Relaxed crystal structures

Ti4Ru7As6 (Im-3m), relaxed in r2SCAN:
{"group": "Im-3m", "cell": {"a": 7.967}, "sites": [["Ti", "8c", 0.25, 0.25, 0.25], ["Ru", "2a", 0, 0, 0], ["Ru", "12d", 0.25, 0, 0.5], ["As", "12e", 0.3106, 0, 0]]}

Zr4Ru7As6 (Im-3m), relaxed in r2SCAN:
{"group": "Im-3m", "cell": {"a": 8.135}, "sites": [["Zr", "8c", 0.25, 0.25, 0.25], ["Ru", "2a", 0, 0, 0], ["Ru", "12d", 0.25, 0, 0.5], ["As", "12e", 0.3147, 0, 0]]}

Hf4Ru7As6 (Im-3m), relaxed in r2SCAN:
{"group": "Im-3m", "cell": {"a": 8.103}, "sites": [["Hf", "8c", 0.25, 0.25, 0.25], ["Ru", "2a", 0, 0, 0], ["Ru", "12d", 0.25, 0, 0.5], ["As", "12e", 0.3136, 0, 0]]}

Hf4Ru7As6 (Im-3m), relaxed in PBEsol:
{"group": "Im-3m", "cell": {"a": 8.059}, "sites": [["Hf", "8c", 0.25, 0.25, 0.25], ["Ru", "2a", 0, 0, 0], ["Ru", "12d", 0.25, 0, 0.5], ["As", "12e", 0.3128, 0, 0]]}

Lu4Ir7As6 (Im-3m), relaxed in r2SCAN:
{"group": "Im-3m", "cell": {"a": 8.3}, "sites": [["Lu", "8c", 0.25, 0.25, 0.25], ["Ir", "2a", 0, 0, 0], ["Ir", "12d", 0.25, 0, 0.5], ["As", "12e", 0.3168, 0, 0]]}

Pa4Ru7As6 (Im-3m), relaxed in r2SCAN:
{"group": "Im-3m", "cell": {"a": 8.346}, "sites": [["Pa", "8c", 0.25, 0.25, 0.25], ["Ru", "2a", 0, 0, 0], ["Ru", "12d", 0.25, 0, 0.5], ["As", "12e", 0.3114, 0, 0]]}

Th4Ru7As6 (Im-3m), relaxed in PBEsol:
{"group": "Im-3m", "cell": {"a": 8.432}, "sites": [["Th", "8c", 0.25, 0.25, 0.25], ["Ru", "2a", 0, 0, 0], ["Ru", "12d", 0.25, 0, 0.5], ["As", "12e", 0.3199, 0, 0]]}

Hf4Ru7As6 (Amm2), relaxed in r2SCAN:
{"group": "Amm2", "cell": {"a": 7.385, "b": 11.248, "c": 6.662}, "sites": [["Hf", "4d", 0, 0.3016, 0.7342], ["Hf", "4e", 0.5, 0.3024, 0.7075], ["Ru", "2a", 0, 0, 0.558], ["Ru", "4c", 0.2684, 0, 0.2513], ["Ru", "8f", 0.234, 0.1305, 0.8956], ["As", "8f", 0.2612, 0.3472, 0.0247], ["As", "2a", 0, 0, 0.0085], ["As", "2b", 0.5, 0, -0.0589]]}

Hf4Ru7As6 (P21/m), relaxed in r2SCAN:
{"group": "P2_1/m", "cell": {"a": 6.374, "b": 11.901, "c": 7.403, "beta": 89.91}, "sites": [["Hf", "4f", 0.0351, 0.0858, 0.6751], ["Hf", "4f", 0.5337, 0.0848, 0.818], ["Ru", "2e", 0.0124, 0.75, 0.6674], ["Ru", "4f", 0.1532, 0.0798, 0.0551], ["Ru", "2e", 0.1395, 0.75, 0.0576], ["Ru", "4f", 0.6692, 0.0702, 0.4505], ["Ru", "2e", 0.6449, 0.75, 0.419], ["As", "4f", 0.7735, 0.0921, 0.135], ["As", "2e", 0.7607, 0.75, 0.1028], ["As", "4f", 0.2904, 0.1004, 0.3584], ["As", "2e", 0.2609, 0.75, 0.3953]]}
